Relaxed structures from a DFT study of the reaction O-Sn(NMe2)3* + H2O → O-Sn(NMe2)2(OH)* + HNMe2 (co-reactant's ligand exchange; following O-H* + Sn(NMe2)4 → O-Sn(NMe2)3* + HNMe2; the grafted Sn is bonded to one O of the surface) on α-cristobalite SiO2(101) with 4.9 single silanols per nm²

They can include metastable forms and reference structures, such as a clean host or a free molecule. Learned potentials proposed many of the starting structures, and made any amorphous part.

A slab (C6H35N3O65Si32Sn), relaxed in r2SCAN+rVV10 with the first 40 atoms held:
142
Lattice="12.8567 0 0 -2.0524 12.6918 0 0 0 25" pbc="T T F"
H 7.08 2.814 6
H 3.353 5.987 6
H -0.375 9.16 6
H 8.755 12.333 6
H 1.73 0.184 6.474
H 10.859 3.357 6.474
H 7.132 6.53 6.474
H 3.405 9.703 6.474
O 5.86 1.102 7.332
O 2.133 4.275 7.332
O 11.262 7.448 7.332
O 7.535 10.621 7.332
Si 6.589 2.542 7.355
Si 2.862 5.715 7.355
Si -0.866 8.888 7.355
Si 8.264 12.061 7.355
Si 2.254 0.294 7.843
O 9.266 0.518 7.774
Si 11.383 3.467 7.843
O 5.539 3.691 7.774
Si 7.656 6.64 7.843
O 1.812 6.864 7.774
Si 3.929 9.813 7.843
O 10.942 10.037 7.774
O 0 2.816 7.898
O 9.129 5.989 7.898
O 5.402 9.162 7.898
O 1.675 12.335 7.898
Si 5.232 0.017 8.345
O 2.383 1.84 8.29
Si 1.505 3.19 8.345
O 11.512 5.013 8.29
Si 10.634 6.363 8.345
O 7.785 8.186 8.29
Si 6.907 9.536 8.345
O 4.058 11.358 8.29
O 7.806 2.577 8.414
O 4.078 5.75 8.414
O 0.351 8.923 8.414
O 9.48 12.096 8.414
Si 10.775 11.24 8.837
Si 9.108 1.717 8.854
O 10.406 2.68 8.864
Si 5.375 4.888 8.854
O 6.68 5.842 8.867
Si 1.654 8.067 8.851
O 2.954 9.022 8.864
O -0.775 12.19 8.866
O 5.263 0.666 9.827
O 1.508 3.856 9.813
O 10.643 6.993 9.831
O 6.945 10.158 9.834
O 8.962 1.12 10.348
O 5.16 4.289 10.34
O 10.525 10.643 10.31
O 1.492 7.501 10.359
O 1.817 11.637 11.182
Si 4.64 0.367 11.287
O 0.143 2.149 11.251
Si 0.905 3.575 11.277
O 9.262 5.326 11.316
Si 10.015 6.756 11.296
O 5.572 8.448 11.265
Si 6.324 9.883 11.296
O 3.607 1.539 11.7
O -0.125 4.751 11.696
O 9.009 7.955 11.671
O 5.28 11.062 11.651
Si -1.744 10.832 11.798
Si 9.462 1.317 11.878
Si 5.698 4.45 11.86
Si 2.003 7.705 11.881
O -0.284 10.155 11.889
O 7.174 3.821 12.011
O 10.941 0.713 12.131
O 3.468 7.083 12.128
O 9.574 2.884 12.248
O -1.574 12.392 12.181
O 2.108 3.614 12.346
O 5.826 6.008 12.25
O 2.094 9.259 12.309
Si 1.213 10.62 12.289
O 5.812 0.346 12.401
Si 12.496 1.072 12.36
Si 8.691 4.231 12.372
O 11.219 6.799 12.38
Si 5.03 7.402 12.38
O 7.483 9.908 12.422
O 8.414 0.531 12.824
Si 3.378 2.712 12.796
Si -0.328 5.945 12.761
O 0.961 6.914 12.842
Si 8.83 9.103 12.81
O 10.11 10.096 12.822
Si 5.101 12.209 12.784
O 4.691 3.661 12.855
O 1.248 11.382 13.696
O -0.092 1.683 13.848
O 8.744 4.817 13.883
O 5.238 8.028 13.868
H 0.846 1.781 14.082
O 2.909 2.142 14.233
H 9.611 5.025 14.245
H 6.148 8.122 14.177
O -0.674 5.375 14.259
O 8.611 8.489 14.287
O 4.968 11.577 14.268
H 4.376 10.822 14.441
H -0.229 4.571 14.544
H 3.369 1.443 14.782
H 9.43 8.25 14.769
H -1.348 11.603 14.751
H 1.885 8.414 14.862
H 11.529 7.168 15.239
H 3.468 7.892 15.434
H 5.936 0.504 15.505
O 11.067 7.972 15.51
H -1.127 8.687 15.496
Sn 1.506 11.224 15.62
C 2.605 8.516 15.676
N 3.048 9.908 15.801
H 10.486 10.607 15.787
C -1.482 11.249 15.773
N 3.91 0.5 16.108
H 5.313 2.055 16.091
C 5.291 0.97 16.248
N -0.312 10.482 16.21
H -1.694 12.115 16.416
H 2.142 8.132 16.597
H 4.874 9.452 16.699
C 3.992 10.068 16.904
H 4.325 11.103 16.977
H 2.032 0.696 17.056
H 3.056 2.132 17.101
H 5.701 0.769 17.246
C 3.061 1.039 17.172
C -0.41 10.113 17.621
H -1.276 9.459 17.767
H 0.479 9.558 17.933
H 3.584 9.752 17.876
H 3.412 0.769 18.177
H -0.531 10.981 18.287

A slab (C4H28N2O65Si32Sn), relaxed in r2SCAN+rVV10 with the first 40 atoms held:
132
Lattice="12.8567 0 0 -2.0524 12.6918 0 0 0 25" pbc="T T F"
H 7.08 2.814 6
H 3.353 5.987 6
H -0.375 9.16 6
H 8.755 12.333 6
H 1.73 0.184 6.474
H 10.859 3.357 6.474
H 7.132 6.53 6.474
H 3.405 9.703 6.474
O 5.86 1.102 7.332
O 2.133 4.275 7.332
O 11.262 7.448 7.332
O 7.535 10.621 7.332
Si 6.589 2.542 7.355
Si 2.862 5.715 7.355
Si -0.866 8.888 7.355
Si 8.264 12.061 7.355
Si 2.254 0.295 7.843
O 9.267 0.518 7.774
Si 11.383 3.467 7.843
O 5.539 3.691 7.774
Si 7.656 6.64 7.843
O 1.812 6.864 7.774
Si 3.929 9.813 7.843
O 10.941 10.037 7.774
O 0 2.816 7.898
O 9.129 5.989 7.898
O 5.402 9.162 7.898
O 1.675 12.335 7.898
Si 5.232 0.017 8.345
O 2.383 1.84 8.29
Si 1.505 3.19 8.345
O 11.512 5.013 8.29
Si 10.634 6.363 8.345
O 7.785 8.186 8.29
Si 6.907 9.536 8.345
O 4.058 11.358 8.29
O 7.806 2.577 8.414
O 4.078 5.75 8.414
O 0.351 8.923 8.414
O 9.481 12.096 8.414
Si 5.378 4.891 8.849
Si 10.772 11.237 8.846
Si 9.109 1.72 8.852
O 10.408 2.679 8.863
O 6.68 5.848 8.864
Si 1.651 8.065 8.853
O 2.953 9.021 8.864
O -0.775 12.185 8.867
O 5.248 0.647 9.834
O 1.536 3.823 9.827
O 10.681 7.009 9.82
O 6.908 10.181 9.827
O 5.195 4.297 10.34
O 10.494 10.654 10.325
O 8.951 1.15 10.355
O 1.478 7.484 10.353
O 0.141 2.112 11.25
O 9.246 5.311 11.202
O 1.778 11.659 11.247
Si 4.609 0.386 11.294
Si 0.896 3.546 11.276
Si 10.019 6.732 11.256
O 5.51 8.503 11.269
Si 6.287 9.923 11.292
O -0.141 4.736 11.629
O 8.984 7.917 11.606
O 3.599 1.589 11.674
O 5.27 11.107 11.698
Si 11.065 10.802 11.828
Si 9.446 1.356 11.885
Si 5.701 4.506 11.864
Si 1.958 7.684 11.888
O -0.325 10.141 11.882
O 10.913 0.734 12.14
O 7.178 3.895 12.089
O 3.433 7.08 12.141
O 5.82 6.072 12.226
O -1.639 12.355 12.248
O 9.571 2.921 12.27
Si 8.717 4.286 12.346
O 2.049 9.244 12.294
Si 1.165 10.602 12.317
O 5.78 0.39 12.41
Si 12.472 1.062 12.375
O 2.056 3.58 12.399
O 11.177 6.743 12.387
Si 4.985 7.444 12.381
O 7.482 9.934 12.382
Si 8.777 9.045 12.75
O 8.383 0.6 12.832
Si 3.387 2.744 12.797
O 4.67 3.731 12.834
Si -0.359 5.883 12.751
O 0.914 6.878 12.833
O 10.071 10.014 12.839
Si 5.077 12.273 12.808
O 8.913 5.004 13.802
O 1.14 11.276 13.761
O -0.129 1.713 13.85
O 5.199 8.066 13.868
H 0.793 1.723 14.144
H 6.115 8.206 14.145
H 9.809 4.951 14.164
O -0.703 5.194 14.189
O 8.433 8.32 14.169
O 3.056 2.134 14.257
H 8.693 7.394 14.253
O 4.927 11.721 14.321
H -0.302 4.338 14.37
H 4.373 10.941 14.563
H 3.774 1.687 14.764
H 1.904 8.708 14.849
H 5.668 0.479 15.268
H -1.532 11.909 15.301
H 3.411 8.062 15.493
H -0.936 10.274 15.633
Sn 1.761 11.585 15.584
O 4.786 0.617 15.65
C 2.598 8.765 15.689
N 3.158 10.118 15.799
C -1.119 11.253 16.08
H 1.554 1.151 16.596
H 2.074 8.453 16.602
N 0.096 11.782 16.698
H 4.885 9.545 16.824
H 10.974 11.129 16.855
C 4.041 10.229 16.962
H 4.442 11.241 17.041
C 1.932 0.399 17.304
H 2.857 0.781 17.739
H 3.545 9.965 17.906
H 1.196 0.299 18.109

A slab (C4H28N2O65Si32Sn), relaxed in r2SCAN+rVV10 with the first 40 atoms held:
132
Lattice="12.8567 0 0 -2.0524 12.6918 0 0 0 25" pbc="T T F"
H 7.08 2.814 6
H 3.353 5.987 6
H -0.375 9.16 6
H 8.755 12.333 6
H 1.73 0.184 6.474
H 10.859 3.357 6.474
H 7.132 6.53 6.474
H 3.405 9.703 6.474
O 5.86 1.102 7.332
O 2.133 4.275 7.332
O 11.262 7.448 7.332
O 7.535 10.621 7.332
Si 6.589 2.542 7.355
Si 2.862 5.715 7.355
Si -0.866 8.888 7.355
Si 8.264 12.061 7.355
Si 2.254 0.295 7.843
O 9.267 0.518 7.774
Si 11.383 3.467 7.843
O 5.539 3.691 7.774
Si 7.656 6.64 7.843
O 1.812 6.864 7.774
Si 3.929 9.813 7.843
O 10.941 10.037 7.774
O 0 2.816 7.898
O 9.129 5.989 7.898
O 5.402 9.162 7.898
O 1.675 12.335 7.898
Si 5.232 0.017 8.345
O 2.383 1.84 8.29
Si 1.505 3.19 8.345
O 11.512 5.013 8.29
Si 10.634 6.363 8.345
O 7.785 8.186 8.29
Si 6.907 9.536 8.345
O 4.058 11.358 8.29
O 7.806 2.577 8.414
O 4.078 5.75 8.414
O 0.351 8.923 8.414
O 9.481 12.096 8.414
Si 9.111 1.723 8.846
Si 10.772 11.237 8.843
O 10.408 2.683 8.86
Si 5.377 4.891 8.857
O 6.679 5.847 8.864
Si 1.647 8.065 8.851
O 2.955 9.013 8.867
O -0.774 12.183 8.867
O 5.274 0.636 9.84
O 1.548 3.825 9.826
O 10.691 7.01 9.818
O 6.906 10.136 9.847
O 8.972 1.147 10.343
O 1.422 7.495 10.348
O 10.478 10.657 10.318
O 5.187 4.321 10.359
O 0.191 2.064 11.219
O 9.231 5.306 11.168
Si 10.022 6.714 11.248
O 1.844 11.569 11.175
Si 4.65 0.312 11.297
Si 0.929 3.505 11.275
Si 6.311 9.895 11.328
O 5.531 8.47 11.352
O -0.128 4.67 11.649
O 8.995 7.898 11.611
O 3.601 1.479 11.694
O 5.317 11.096 11.725
O -0.314 10.12 11.814
Si 11.074 10.787 11.811
Si 9.473 1.372 11.867
Si 5.684 4.473 11.895
Si 1.919 7.64 11.878
O 3.396 7.018 12.043
O 10.938 0.744 12.127
O 7.178 3.893 12.085
O 9.598 2.94 12.242
Si 8.718 4.287 12.325
O 5.763 6.029 12.336
Si 1.174 10.567 12.259
O -1.624 12.329 12.261
O 5.793 0.312 12.439
Si 12.501 1.046 12.365
O 2.1 3.526 12.386
O 11.178 6.688 12.38
Si 4.917 7.401 12.402
O 2.025 9.184 12.355
O 7.509 9.897 12.415
O 8.399 0.643 12.803
Si 3.396 2.641 12.805
O 4.686 3.623 12.841
Si -0.368 5.821 12.759
O 0.902 6.822 12.839
Si 8.811 9.014 12.771
O 10.1 9.991 12.83
Si 5.135 12.269 12.842
O 1.16 11.326 13.668
O -0.092 1.726 13.826
O 8.917 5.017 13.776
O 4.929 8.031 13.913
H 0.837 1.746 14.106
H 9.811 4.959 14.142
O -0.713 5.136 14.198
H 8.694 7.329 14.223
O 8.549 8.283 14.199
O 3 2.038 14.255
H -0.381 4.243 14.339
H 5.787 8.269 14.282
O 5.139 11.743 14.352
H -0.852 8.885 14.576
H 3.455 1.288 14.704
H 4.539 11.05 14.71
H 3.579 9.229 14.979
H -1.287 10.485 15.196
C -0.938 9.493 15.488
O 3.483 10.052 15.485
Sn 1.675 10.855 15.497
H 0.936 7.583 15.756
H 5.955 0.203 16.126
H 11.143 9.042 16.117
N 3.847 0.076 16.184
N 0.307 9.575 16.248
H 1.772 0.144 16.581
C 0.804 8.253 16.618
C 5.124 0.509 16.76
H 5.124 1.603 16.815
C 2.715 0.47 17.027
H 2.69 1.563 17.094
H 1.756 8.331 17.146
H 0.083 7.781 17.294
H 5.288 0.123 17.775
H 2.773 0.066 18.046

A slab (C4H28N2O65Si32Sn), relaxed in r2SCAN+rVV10 with the first 40 atoms held:
132
Lattice="12.8567 0 0 -2.0524 12.6918 0 0 0 25" pbc="T T F"
H 7.08 2.814 6
H 3.353 5.987 6
H -0.375 9.16 6
H 8.755 12.333 6
H 1.73 0.184 6.474
H 10.859 3.357 6.474
H 7.132 6.53 6.474
H 3.405 9.703 6.474
O 5.86 1.102 7.332
O 2.133 4.275 7.332
O 11.262 7.448 7.332
O 7.535 10.621 7.332
Si 6.589 2.542 7.355
Si 2.862 5.715 7.355
Si -0.866 8.888 7.355
Si 8.264 12.061 7.355
Si 2.254 0.295 7.843
O 9.267 0.518 7.774
Si 11.383 3.467 7.843
O 5.539 3.691 7.774
Si 7.656 6.64 7.843
O 1.812 6.864 7.774
Si 3.929 9.813 7.843
O 10.941 10.037 7.774
O 0 2.816 7.898
O 9.129 5.989 7.898
O 5.402 9.162 7.898
O 1.675 12.335 7.898
Si 5.232 0.017 8.345
O 2.383 1.84 8.29
Si 1.505 3.19 8.345
O 11.512 5.013 8.29
Si 10.634 6.363 8.345
O 7.785 8.186 8.29
Si 6.907 9.536 8.345
O 4.058 11.358 8.29
O 7.806 2.577 8.414
O 4.078 5.75 8.414
O 0.351 8.923 8.414
O 9.481 12.096 8.414
Si 10.773 11.237 8.847
Si 9.109 1.72 8.851
O 10.408 2.679 8.863
Si 5.378 4.891 8.85
O 6.679 5.848 8.863
Si 1.652 8.065 8.855
O 2.953 9.022 8.864
O -0.774 12.185 8.867
O 5.242 0.638 9.838
O 1.538 3.828 9.824
O 10.68 7.01 9.819
O 6.911 10.181 9.826
O 5.197 4.294 10.34
O 10.496 10.661 10.328
O 8.948 1.149 10.353
O 1.48 7.493 10.359
O 0.148 2.11 11.238
O 9.235 5.319 11.201
Si 4.61 0.39 11.304
Si 0.896 3.548 11.272
Si 10.015 6.737 11.256
O 5.501 8.509 11.262
Si 6.283 9.926 11.287
O 1.778 11.662 11.286
O -0.147 4.734 11.62
O 8.985 7.926 11.603
O 3.603 1.596 11.675
O 5.269 11.117 11.683
Si 11.061 10.809 11.834
Si 9.447 1.362 11.88
Si 5.698 4.508 11.865
Si 1.953 7.684 11.897
O -0.33 10.148 11.893
O 10.915 0.74 12.129
O 7.174 3.898 12.098
O 5.817 6.076 12.217
O 3.431 7.087 12.151
O 9.571 2.928 12.259
Si 8.715 4.291 12.347
O 2.038 9.242 12.319
Si 1.156 10.601 12.345
O -1.641 12.361 12.261
O 5.789 0.402 12.412
Si 12.473 1.071 12.371
O 2.054 3.587 12.395
O 11.173 6.742 12.386
Si 4.985 7.448 12.379
O 7.473 9.936 12.382
Si -0.365 5.876 12.748
Si 8.77 9.051 12.749
O 8.389 0.604 12.83
Si 3.381 2.749 12.8
O 4.664 3.739 12.837
O 0.91 6.868 12.833
O 10.061 10.024 12.84
Si 5.085 12.277 12.799
O -0.139 1.742 13.838
O 8.92 5.003 13.803
O 1.116 11.262 13.799
O 5.218 8.072 13.862
H 6.139 8.199 14.129
H 0.777 1.734 14.152
H 9.82 4.956 14.156
O -0.714 5.177 14.179
O 8.418 8.322 14.164
O 3.041 2.134 14.254
H -0.331 4.309 14.345
H 8.703 7.406 14.261
O 4.94 11.711 14.308
H 4.419 10.908 14.54
H 3.744 1.65 14.75
H 1.98 8.621 14.912
H -1.116 11.943 15.13
H 5.644 0.469 15.216
O 4.765 0.577 15.611
H 3.496 8.001 15.562
Sn 1.809 11.5 15.6
C 2.681 8.705 15.744
N 3.235 10.063 15.811
C -1.033 12.126 16.202
H 1.003 0.521 16.374
H 2.163 8.418 16.669
N 0.159 11.483 16.739
H 10.938 11.698 16.683
H 5.018 9.541 16.766
C 4.163 10.204 16.934
H 4.54 11.226 16.992
H 3.715 9.932 17.9
C 0.329 11.708 18.165
H 2.448 0.08 18.434
H 1.23 11.207 18.529
H -0.524 11.28 18.703

A slab (C4H28N2O65Si32Sn), relaxed in r2SCAN+rVV10 with the first 40 atoms held:
132
Lattice="12.8567 0 0 -2.0524 12.6918 0 0 0 25" pbc="T T F"
H 7.08 2.814 6
H 3.353 5.987 6
H -0.375 9.16 6
H 8.755 12.333 6
H 1.73 0.184 6.474
H 10.859 3.357 6.474
H 7.132 6.53 6.474
H 3.405 9.703 6.474
O 5.86 1.102 7.332
O 2.133 4.275 7.332
O 11.262 7.448 7.332
O 7.535 10.621 7.332
Si 6.589 2.542 7.355
Si 2.862 5.715 7.355
Si -0.866 8.888 7.355
Si 8.264 12.061 7.355
Si 2.254 0.294 7.843
O 9.266 0.518 7.774
Si 11.383 3.467 7.843
O 5.539 3.691 7.774
Si 7.656 6.64 7.843
O 1.812 6.864 7.774
Si 3.929 9.813 7.843
O 10.942 10.037 7.774
O 0 2.816 7.898
O 9.129 5.989 7.898
O 5.402 9.162 7.898
O 1.675 12.335 7.898
Si 5.232 0.017 8.345
O 2.383 1.84 8.29
Si 1.505 3.19 8.345
O 11.512 5.013 8.29
Si 10.634 6.363 8.345
O 7.785 8.186 8.29
Si 6.907 9.536 8.345
O 4.058 11.358 8.29
O 7.806 2.577 8.414
O 4.078 5.75 8.414
O 0.351 8.923 8.414
O 9.48 12.096 8.414
Si 10.772 11.237 8.846
Si 9.109 1.72 8.851
O 10.408 2.679 8.863
Si 5.378 4.891 8.851
O 6.679 5.848 8.864
Si 1.652 8.065 8.855
O 2.953 9.022 8.864
O -0.775 12.185 8.868
O 5.242 0.64 9.837
O 1.538 3.828 9.825
O 10.678 7.009 9.82
O 6.911 10.184 9.825
O 5.196 4.295 10.341
O 10.495 10.659 10.327
O 8.95 1.146 10.352
O 1.482 7.493 10.359
O 0.149 2.113 11.242
O 9.238 5.319 11.208
Si 4.611 0.39 11.303
Si 0.897 3.55 11.273
Si 10.017 6.737 11.259
O 5.509 8.506 11.261
Si 6.285 9.927 11.287
O 1.781 11.662 11.283
O -0.144 4.737 11.623
O 8.988 7.926 11.61
O 3.603 1.595 11.676
O 5.267 11.113 11.686
Si 11.065 10.808 11.83
Si 9.451 1.358 11.878
Si 5.7 4.506 11.865
Si 1.959 7.685 11.896
O -0.326 10.146 11.886
O 10.919 0.736 12.128
O 7.177 3.893 12.094
O 3.436 7.088 12.149
O 5.821 6.073 12.219
O 9.575 2.923 12.257
Si 8.717 4.285 12.348
O 2.044 9.243 12.318
Si 1.159 10.6 12.342
O -1.634 12.36 12.254
O 5.792 0.403 12.411
Si 12.476 1.068 12.371
O 2.057 3.589 12.396
O 11.177 6.744 12.388
Si 4.991 7.447 12.378
O 7.478 9.942 12.379
Si -0.361 5.88 12.75
O 8.393 0.6 12.829
Si 3.383 2.749 12.801
O 4.667 3.736 12.838
O 0.916 6.87 12.834
Si 8.773 9.056 12.75
O 10.066 10.025 12.84
Si 5.085 12.277 12.8
O -0.135 1.729 13.842
O 8.919 4.989 13.809
O 1.115 11.262 13.795
O 5.225 8.072 13.861
H 0.784 1.73 14.149
H 6.146 8.198 14.128
H 9.817 4.937 14.164
O -0.708 5.186 14.184
O 8.413 8.337 14.169
O 3.04 2.135 14.255
H 8.719 7.43 14.285
O 4.937 11.714 14.309
H -0.301 4.332 14.366
H 4.421 10.908 14.54
H 3.738 1.643 14.75
H 1.992 8.604 14.921
H -1.114 11.93 15.104
H 5.63 0.459 15.215
O 4.752 0.567 15.611
H 3.519 8.003 15.564
Sn 1.8 11.487 15.6
C 2.696 8.696 15.75
N 3.233 10.06 15.816
C -1.059 12.074 16.184
H 0.942 0.46 16.397
H 10.914 11.602 16.627
H 2.185 8.4 16.676
N 0.14 11.445 16.722
H 5.023 9.561 16.772
C 4.16 10.213 16.94
H 4.524 11.24 16.997
H 3.714 9.936 17.905
C 0.284 11.633 18.156
H 2.373 -0.001 18.456
H 1.191 11.145 18.521
H -0.567 11.171 18.67

A slab (C4H28N2O65Si32Sn), relaxed in r2SCAN+rVV10 with the first 40 atoms held:
132
Lattice="12.8567 0 0 -2.0524 12.6918 0 0 0 25" pbc="T T F"
H 7.08 2.814 6
H 3.353 5.987 6
H -0.375 9.16 6
H 8.755 12.333 6
H 1.73 0.184 6.474
H 10.859 3.357 6.474
H 7.132 6.53 6.474
H 3.405 9.703 6.474
O 5.86 1.102 7.332
O 2.133 4.275 7.332
O 11.262 7.448 7.332
O 7.535 10.621 7.332
Si 6.589 2.542 7.355
Si 2.862 5.715 7.355
Si -0.866 8.888 7.355
Si 8.264 12.061 7.355
Si 2.254 0.295 7.843
O 9.267 0.518 7.774
Si 11.383 3.467 7.843
O 5.539 3.691 7.774
Si 7.656 6.64 7.843
O 1.812 6.864 7.774
Si 3.929 9.813 7.843
O 10.941 10.037 7.774
O 0 2.816 7.898
O 9.129 5.989 7.898
O 5.402 9.162 7.898
O 1.675 12.335 7.898
Si 5.232 0.017 8.345
O 2.383 1.84 8.29
Si 1.505 3.19 8.345
O 11.512 5.013 8.29
Si 10.634 6.363 8.345
O 7.785 8.186 8.29
Si 6.907 9.536 8.345
O 4.058 11.358 8.29
O 7.806 2.577 8.414
O 4.078 5.75 8.414
O 0.351 8.923 8.414
O 9.481 12.096 8.414
Si 1.647 8.061 8.846
Si 10.779 11.244 8.845
Si 9.102 1.717 8.85
O 10.408 2.67 8.865
Si 5.38 4.894 8.851
O 6.682 5.849 8.863
O 2.951 9.016 8.866
O -0.771 12.191 8.866
O 5.258 0.67 9.825
O 1.542 3.797 9.838
O 10.663 6.996 9.83
O 6.942 10.165 9.831
O 8.892 1.119 10.335
O 1.425 7.435 10.317
O 5.201 4.33 10.351
O 10.559 10.713 10.356
O 1.868 11.6 11.175
Si 4.654 0.352 11.288
O 0.159 2.076 11.27
Si 0.935 3.502 11.298
O 9.35 5.251 11.273
Si 10.068 6.699 11.298
O 5.564 8.449 11.252
Si 6.343 9.868 11.298
O 3.602 1.501 11.722
O -0.108 4.678 11.669
O 9.02 7.86 11.692
O 5.31 11.034 11.71
Si 1.995 7.594 11.821
Si 9.435 1.269 11.851
Si 5.741 4.491 11.87
O 3.474 6.968 11.946
O -0.25 10.19 11.946
Si -1.73 10.819 11.861
O 10.914 0.618 11.975
O 7.218 3.863 12.028
O 2.121 9.156 12.203
O 9.587 2.822 12.266
O 5.85 6.039 12.323
Si 4.982 7.398 12.345
Si 1.301 10.543 12.265
O 5.837 0.36 12.387
Si 12.418 1.045 12.362
O 2.109 3.518 12.403
Si 8.755 4.205 12.367
O 11.269 6.742 12.382
O 7.531 9.867 12.393
O -1.616 12.359 12.404
O 8.432 0.484 12.842
Si 3.447 2.696 12.817
O 4.724 3.68 12.818
Si -0.301 5.847 12.771
O 0.997 6.812 12.828
Si 8.849 9.026 12.808
O 10.141 10.002 12.838
Si 5.088 12.196 12.818
O 1.504 11.203 13.7
O 12.531 1.798 13.806
O 5.119 8.029 13.837
O 8.865 4.84 13.856
H 4.92 8.963 13.97
H 9.751 5.019 14.192
O -0.637 5.182 14.221
O 3.324 2.147 14.328
H -0.329 4.278 14.349
O 8.729 8.432 14.307
O 4.863 11.497 14.262
H -0.673 12.532 14.271
H -0.303 9.063 14.393
H 8.002 7.826 14.477
H -0.042 1.297 14.579
H 2.604 1.535 14.575
H 4.089 11.747 14.811
O 1.674 0.121 15.156
C -0.528 8.952 15.455
H 11.292 9.271 15.625
Sn 1.057 11.457 15.568
H -0.46 7.884 15.69
H 4.722 1.419 15.926
N 0.447 9.674 16.272
N 2.858 12.042 16.301
C 5.168 0.747 16.656
H 6.252 0.906 16.652
H 3.226 10.083 17.005
H 4.549 11.236 17.224
C 3.461 11.117 17.264
H 4.797 1.001 17.658
C 0.174 9.541 17.695
H 0.246 8.484 17.973
H -0.828 9.89 17.982
H 0.911 10.09 18.285
H 3.14 11.307 18.296
